Relaxed structures from a DFT study of Zn at the Σ17 (530)[001] symmetric tilt grain boundary in bcc Mo

They can include metastable forms and reference structures, such as a clean host or a free molecule. Learned potentials proposed many of the starting structures, and made any amorphous part.

A slab (143 Mo and 1 Zn atoms), relaxed in r2SCAN with the first 24 atoms held:
144
Lattice="9.4523 0 0 4.7262 9.186 0 0 0 38.2" pbc="T T F"
Mo 6.023 6.921 17.161
Mo 9.173 6.921 17.161
Mo 12.324 6.921 17.161
Mo 4.504 4.785 17.497
Mo 7.655 4.785 17.497
Mo 10.805 4.785 17.497
Mo 2.467 2.535 18.453
Mo 5.617 2.535 18.453
Mo 8.768 2.535 18.453
Mo 0.922 0.34 18.576
Mo 4.073 0.34 18.576
Mo 7.224 0.34 18.576
Mo 3.309 4.919 19.626
Mo 6.46 4.919 19.626
Mo 9.611 4.919 19.626
Mo 4.865 7.111 19.786
Mo 8.016 7.111 19.786
Mo 11.166 7.111 19.786
Mo 2.136 0.156 20.697
Mo 5.287 0.156 20.697
Mo 8.438 0.156 20.697
Mo 3.657 2.296 21.05
Mo 6.808 2.296 21.05
Mo 9.958 2.296 21.05
Mo 4.351 4.071 6.492
Mo 7.502 4.072 6.492
Mo 10.653 4.071 6.492
Mo 2.771 2.113 6.912
Mo 5.921 2.113 6.912
Mo 9.072 2.113 6.912
Mo 5.92 9.119 7.47
Mo 9.071 9.119 7.47
Mo 12.222 9.119 7.47
Mo 4.343 6.99 7.933
Mo 7.493 6.991 7.933
Mo 10.644 6.991 7.933
Mo 2.77 4.79 8.415
Mo 5.921 4.79 8.415
Mo 9.072 4.79 8.415
Mo 4.347 2.597 9.035
Mo 7.497 2.597 9.035
Mo 10.648 2.597 9.035
Mo 2.768 0.444 9.539
Mo 5.918 0.443 9.539
Mo 9.069 0.444 9.539
Mo 5.92 7.458 10.055
Mo 9.071 7.458 10.055
Mo 12.222 7.458 10.055
Mo 4.348 5.311 10.603
Mo 7.499 5.311 10.603
Mo 10.65 5.311 10.603
Mo 2.769 3.153 11.17
Mo 5.919 3.153 11.17
Mo 9.07 3.153 11.17
Mo 1.193 0.983 11.714
Mo 4.344 0.983 11.714
Mo 7.495 0.983 11.714
Mo 4.344 8.018 12.229
Mo 7.495 8.018 12.229
Mo 10.646 8.018 12.229
Mo 5.924 5.864 12.776
Mo 9.075 5.864 12.776
Mo 12.226 5.864 12.776
Mo 4.347 3.692 13.319
Mo 7.498 3.692 13.319
Mo 10.648 3.692 13.318
Mo 2.764 1.535 13.872
Mo 5.915 1.535 13.871
Mo 9.066 1.535 13.871
Mo 5.918 8.554 14.403
Mo 9.068 8.554 14.402
Mo 12.219 8.554 14.402
Mo 4.372 6.41 14.928
Mo 7.523 6.41 14.927
Mo 10.673 6.41 14.927
Mo 2.801 4.212 15.452
Mo 5.952 4.212 15.452
Mo 9.102 4.212 15.452
Mo 1.13 2.086 16.061
Mo 4.28 2.086 16.061
Mo 7.431 2.086 16.062
Mo 7.425 9.077 16.515
Mo 10.575 9.078 16.515
Mo 13.726 9.077 16.515
Mo 5.075 4.441 21.679
Mo 8.226 4.441 21.68
Mo 11.377 4.441 21.68
Mo 9.81 6.641 22.145
Mo 3.507 6.64 22.151
Mo 6.659 6.641 22.151
Mo 5.168 8.763 22.741
Mo 8.318 8.767 22.747
Mo 11.471 8.769 22.746
Mo 2.017 1.774 23.277
Mo 5.168 1.775 23.279
Mo 8.322 1.775 23.278
Mo 3.568 3.917 23.8
Mo 6.719 3.917 23.8
Mo 9.87 3.924 23.798
Mo 5.142 6.084 24.33
Mo 8.293 6.083 24.329
Mo 11.443 6.085 24.33
Mo 6.725 8.243 24.89
Mo 9.876 8.236 24.882
Mo 13.026 8.243 24.889
Mo 3.579 1.224 25.433
Mo 6.727 1.225 25.431
Mo 9.88 1.23 25.418
Mo 2 3.377 25.967
Mo 5.149 3.38 25.972
Mo 8.298 3.378 25.971
Mo 3.577 5.53 26.487
Mo 6.725 5.529 26.485
Mo 9.876 5.537 26.505
Mo 5.151 7.703 27.038
Mo 8.305 7.697 27.035
Mo 11.451 7.7 27.038
Mo 2.002 0.671 27.601
Mo 5.157 0.665 27.58
Mo 8.311 0.668 27.599
Mo 9.88 2.82 28.146
Mo 3.582 2.826 28.152
Mo 6.722 2.825 28.151
Mo 5.151 4.986 28.666
Mo 8.301 4.989 28.654
Mo 11.455 4.988 28.651
Mo 6.731 7.134 29.172
Mo 13.036 7.136 29.172
Mo 9.881 7.171 29.214
Mo 0.431 0.147 29.812
Mo 3.566 0.159 29.751
Mo 6.748 0.162 29.76
Mo 5.157 2.279 30.258
Mo 1.993 2.389 30.262
Mo 8.325 2.382 30.26
Mo 3.587 4.486 30.748
Mo 6.725 4.487 30.748
Mo 9.877 4.457 30.751
Mo 8.288 6.596 31.245
Mo 11.483 6.601 31.236
Mo 5.159 6.669 31.27
Mo 6.785 8.628 31.697
Mo 12.987 8.643 31.698
Zn 9.88 8.753 31.831

A slab (144 Mo and 1 Zn atoms), relaxed in r2SCAN with the first 24 atoms held:
145
Lattice="9.4523 0 0 4.7262 9.186 0 0 0 38.2" pbc="T T F"
Mo 6.023 6.921 17.161
Mo 9.173 6.921 17.161
Mo 12.324 6.921 17.161
Mo 4.504 4.785 17.497
Mo 7.655 4.785 17.497
Mo 10.805 4.785 17.497
Mo 2.467 2.535 18.453
Mo 5.617 2.535 18.453
Mo 8.768 2.535 18.453
Mo 0.922 0.34 18.576
Mo 4.073 0.34 18.576
Mo 7.224 0.34 18.576
Mo 3.309 4.919 19.626
Mo 6.46 4.919 19.626
Mo 9.611 4.919 19.626
Mo 4.865 7.111 19.786
Mo 8.016 7.111 19.786
Mo 11.166 7.111 19.786
Mo 2.136 0.156 20.697
Mo 5.287 0.156 20.697
Mo 8.438 0.156 20.697
Mo 3.657 2.296 21.05
Mo 6.808 2.296 21.05
Mo 9.958 2.296 21.05
Mo 4.354 4.057 6.492
Mo 7.504 4.056 6.492
Mo 10.655 4.056 6.492
Mo 2.773 2.099 6.912
Mo 5.924 2.099 6.912
Mo 9.075 2.099 6.911
Mo 5.922 9.106 7.47
Mo 9.073 9.106 7.47
Mo 12.224 9.106 7.47
Mo 4.345 6.978 7.934
Mo 7.496 6.978 7.934
Mo 10.647 6.978 7.934
Mo 2.772 4.777 8.415
Mo 5.923 4.777 8.415
Mo 9.074 4.777 8.415
Mo 4.349 2.585 9.036
Mo 7.499 2.585 9.036
Mo 10.65 2.585 9.036
Mo 2.77 0.432 9.539
Mo 5.92 0.432 9.539
Mo 9.071 0.432 9.539
Mo 5.922 7.447 10.055
Mo 9.073 7.447 10.055
Mo 12.224 7.447 10.055
Mo 4.35 5.301 10.603
Mo 7.501 5.301 10.602
Mo 10.652 5.301 10.603
Mo 2.771 3.143 11.17
Mo 5.922 3.143 11.17
Mo 9.072 3.143 11.17
Mo 1.195 0.974 11.714
Mo 4.346 0.974 11.714
Mo 7.497 0.974 11.714
Mo 4.346 8.009 12.229
Mo 7.497 8.009 12.229
Mo 10.648 8.009 12.229
Mo 5.926 5.856 12.776
Mo 9.076 5.856 12.776
Mo 12.227 5.856 12.776
Mo 4.348 3.685 13.319
Mo 7.499 3.685 13.319
Mo 10.65 3.685 13.319
Mo 2.766 1.529 13.871
Mo 5.916 1.529 13.871
Mo 9.067 1.529 13.871
Mo 5.919 8.548 14.402
Mo 9.069 8.548 14.402
Mo 12.22 8.548 14.402
Mo 4.373 6.406 14.927
Mo 7.523 6.406 14.927
Mo 10.674 6.406 14.927
Mo 2.802 4.208 15.452
Mo 5.952 4.208 15.452
Mo 9.103 4.208 15.452
Mo 1.131 2.083 16.062
Mo 4.282 2.083 16.061
Mo 7.432 2.083 16.062
Mo 7.426 9.075 16.515
Mo 10.577 9.075 16.515
Mo 13.728 9.075 16.515
Mo 5.073 4.443 21.68
Mo 8.224 4.442 21.681
Mo 11.375 4.442 21.681
Mo 3.503 6.641 22.147
Mo 6.654 6.64 22.147
Mo 9.804 6.64 22.148
Mo 5.165 8.767 22.747
Mo 8.316 8.766 22.745
Mo 11.466 8.765 22.746
Mo 2.011 1.775 23.277
Mo 5.162 1.776 23.277
Mo 8.312 1.774 23.277
Mo 3.56 3.92 23.8
Mo 6.712 3.92 23.8
Mo 9.861 3.919 23.801
Mo 5.133 6.085 24.329
Mo 8.284 6.084 24.332
Mo 11.434 6.084 24.332
Mo 6.715 8.239 24.885
Mo 9.866 8.239 24.884
Mo 13.017 8.239 24.886
Mo 3.566 1.225 25.424
Mo 6.717 1.225 25.424
Mo 9.867 1.225 25.428
Mo 1.986 3.38 25.974
Mo 5.139 3.385 25.974
Mo 8.289 3.381 25.974
Mo 3.56 5.532 26.494
Mo 6.713 5.533 26.495
Mo 9.863 5.526 26.492
Mo 5.137 7.7 27.038
Mo 8.288 7.698 27.036
Mo 11.439 7.696 27.035
Mo 1.996 0.672 27.595
Mo 5.141 0.666 27.591
Mo 8.286 0.671 27.593
Mo 3.57 2.82 28.136
Mo 6.707 2.819 28.138
Mo 9.864 2.818 28.151
Mo 5.135 5 28.678
Mo 8.287 4.985 28.673
Mo 11.438 4.985 28.673
Mo 6.722 7.146 29.179
Mo 9.867 7.124 29.17
Mo 13.009 7.145 29.178
Mo 0.413 0.133 29.771
Mo 3.569 0.143 29.788
Mo 6.708 0.14 29.786
Mo 5.138 2.35 30.242
Mo 2.046 2.336 30.261
Mo 8.232 2.335 30.264
Mo 3.563 4.497 30.745
Mo 6.712 4.495 30.747
Mo 9.86 4.436 30.792
Mo 8.31 6.63 31.283
Mo 11.423 6.631 31.286
Mo 5.143 6.691 31.295
Mo 9.867 8.584 31.726
Mo 6.716 8.684 31.728
Mo 13.017 8.682 31.726
Zn 9.866 1.702 32.229

A slab (143 Mo and 1 Zn atoms), relaxed in r2SCAN with the first 24 atoms held:
144
Lattice="9.4523 0 0 4.7262 9.186 0 0 0 38.2" pbc="T T F"
Mo 6.023 6.921 17.161
Mo 9.173 6.921 17.161
Mo 12.324 6.921 17.161
Mo 4.504 4.785 17.497
Mo 7.655 4.785 17.497
Mo 10.805 4.785 17.497
Mo 2.467 2.535 18.453
Mo 5.617 2.535 18.453
Mo 8.768 2.535 18.453
Mo 0.922 0.34 18.576
Mo 4.073 0.34 18.576
Mo 7.224 0.34 18.576
Mo 3.309 4.919 19.626
Mo 6.46 4.919 19.626
Mo 9.611 4.919 19.626
Mo 4.865 7.111 19.786
Mo 8.016 7.111 19.786
Mo 11.166 7.111 19.786
Mo 2.136 0.156 20.697
Mo 5.287 0.156 20.697
Mo 8.438 0.156 20.697
Mo 3.657 2.296 21.05
Mo 6.808 2.296 21.05
Mo 9.958 2.296 21.05
Mo 4.354 4.062 6.493
Mo 7.505 4.062 6.493
Mo 10.656 4.062 6.493
Mo 2.774 2.105 6.912
Mo 5.925 2.105 6.912
Mo 9.076 2.105 6.912
Mo 5.923 9.111 7.471
Mo 9.074 9.111 7.471
Mo 12.225 9.111 7.471
Mo 4.346 6.983 7.935
Mo 7.497 6.983 7.934
Mo 10.647 6.983 7.934
Mo 2.773 4.782 8.416
Mo 5.924 4.782 8.416
Mo 9.075 4.782 8.416
Mo 4.349 2.589 9.037
Mo 7.5 2.589 9.037
Mo 10.65 2.589 9.037
Mo 2.77 0.436 9.54
Mo 5.921 0.436 9.54
Mo 9.072 0.436 9.54
Mo 5.923 7.451 10.056
Mo 9.074 7.451 10.056
Mo 12.224 7.451 10.056
Mo 4.351 5.305 10.603
Mo 7.502 5.305 10.603
Mo 10.652 5.305 10.603
Mo 2.771 3.147 11.171
Mo 5.922 3.147 11.171
Mo 9.073 3.147 11.171
Mo 1.195 0.977 11.715
Mo 4.346 0.977 11.714
Mo 7.497 0.977 11.715
Mo 4.346 8.012 12.229
Mo 7.497 8.012 12.23
Mo 10.648 8.012 12.23
Mo 5.926 5.859 12.777
Mo 9.077 5.859 12.777
Mo 12.228 5.859 12.777
Mo 4.348 3.687 13.319
Mo 7.499 3.687 13.319
Mo 10.65 3.687 13.319
Mo 2.765 1.531 13.871
Mo 5.916 1.531 13.872
Mo 9.067 1.532 13.872
Mo 5.919 8.55 14.403
Mo 9.07 8.55 14.403
Mo 12.221 8.55 14.403
Mo 4.373 6.408 14.927
Mo 7.524 6.408 14.928
Mo 10.675 6.408 14.927
Mo 2.802 4.21 15.452
Mo 5.953 4.21 15.453
Mo 9.104 4.21 15.453
Mo 1.131 2.084 16.062
Mo 4.282 2.084 16.062
Mo 7.432 2.084 16.062
Mo 7.426 9.076 16.515
Mo 10.576 9.076 16.515
Mo 13.727 9.076 16.515
Mo 5.072 4.442 21.674
Mo 8.223 4.444 21.682
Mo 11.374 4.446 21.681
Mo 3.501 6.643 22.147
Mo 6.648 6.642 22.148
Mo 9.8 6.643 22.151
Mo 5.161 8.776 22.747
Mo 8.312 8.769 22.747
Mo 11.463 8.769 22.748
Mo 2.01 1.779 23.277
Mo 5.16 1.779 23.273
Mo 8.311 1.778 23.278
Mo 3.558 3.926 23.803
Mo 6.709 3.925 23.802
Mo 9.86 3.92 23.798
Mo 5.131 6.091 24.32
Mo 8.281 6.089 24.336
Mo 11.429 6.088 24.335
Mo 6.712 8.24 24.882
Mo 9.862 8.248 24.885
Mo 13.013 8.241 24.883
Mo 3.564 1.235 25.422
Mo 6.713 1.235 25.424
Mo 9.864 1.238 25.44
Mo 1.979 3.387 25.973
Mo 5.135 3.392 25.975
Mo 8.289 3.388 25.973
Mo 3.558 5.539 26.494
Mo 6.706 5.538 26.494
Mo 9.86 5.533 26.478
Mo 5.133 7.702 27.032
Mo 8.285 7.713 27.031
Mo 11.436 7.713 27.03
Mo 1.989 0.678 27.578
Mo 5.136 0.679 27.599
Mo 8.285 0.678 27.577
Mo 3.554 2.826 28.143
Mo 6.713 2.826 28.142
Mo 9.86 2.859 28.188
Mo 8.274 5.003 28.648
Mo 11.443 5.005 28.648
Mo 5.132 5 28.682
Mo 9.861 7.118 29.172
Mo 6.708 7.167 29.167
Mo 13.015 7.168 29.167
Mo 0.408 0.153 29.78
Mo 3.567 0.173 29.766
Mo 6.698 0.175 29.765
Mo 2.03 2.298 30.223
Mo 8.236 2.288 30.23
Mo 5.131 2.391 30.26
Mo 3.518 4.485 30.723
Mo 6.748 4.478 30.722
Zn 9.855 4.455 30.871
Mo 5.135 6.673 31.294
Mo 8.264 6.745 31.28
Mo 11.452 6.748 31.283
Mo 6.689 8.611 31.741
Mo 13.035 8.617 31.735
Mo 9.862 8.663 31.704
